Relaxed surfaces of WO2Cl2 (Pmc21)

Miller indices refer to the conventional cell with roughly a = 8.3 Å, b = 3.9 Å, c = 7.7 Å. A slab's termination, or an adsorbate's site, needn't be the most stable one. Unless it was free, the lattice is the bulk crystal's, which may come from another functional.

A (100) slab (8 Cl, 8 O and 4 W atoms), relaxed in r2SCAN+rVV10:
20
Lattice="3.8725 0 0 0 7.6371 0 0 0 27.2896" pbc="T T F"
Cl 0.069 3.633 7.389
Cl 3.804 7.452 7.389
W 0.213 0.075 9.651
O 0.028 1.834 9.651
O 1.912 3.761 9.651
W 3.659 3.893 9.651
O 3.845 5.652 9.651
O 1.96 7.58 9.651
Cl 0.069 3.633 11.913
Cl 3.803 7.451 11.913
Cl 0.069 3.633 15.377
Cl 3.803 7.451 15.377
W 0.213 0.075 17.639
O 0.028 1.834 17.639
O 1.912 3.761 17.639
W 3.659 3.893 17.639
O 3.845 5.652 17.639
O 1.96 7.58 17.639
Cl 0.069 3.633 19.901
Cl 3.804 7.452 19.901

A (100) slab (12 Cl, 12 O and 6 W atoms), relaxed in r2SCAN+rVV10 with the first 10 atoms held:
30
Lattice="3.8725 0 0 0 7.6371 0 0 0 35.3135" pbc="T T F"
Cl 0.069 3.633 15.394
Cl 3.804 7.452 15.394
W 0.213 0.075 17.657
O 0.028 1.832 17.657
O 1.913 3.762 17.657
W 3.66 3.893 17.657
O 3.845 5.651 17.657
O 1.959 7.581 17.657
Cl 0.069 3.633 19.92
Cl 3.804 7.452 19.92
Cl 0.069 3.633 7.389
Cl 3.804 7.452 7.389
W 0.213 0.075 9.651
O 0.028 1.834 9.651
O 1.912 3.761 9.651
W 3.659 3.893 9.651
O 3.845 5.652 9.651
O 1.96 7.58 9.651
Cl 0.069 3.633 11.913
Cl 3.803 7.451 11.913
Cl 0.069 3.633 23.401
Cl 3.803 7.451 23.401
W 0.213 0.075 25.663
O 0.028 1.834 25.663
O 1.912 3.761 25.663
W 3.659 3.893 25.663
O 3.845 5.652 25.663
O 1.96 7.58 25.663
Cl 0.069 3.633 27.925
Cl 3.804 7.452 27.925
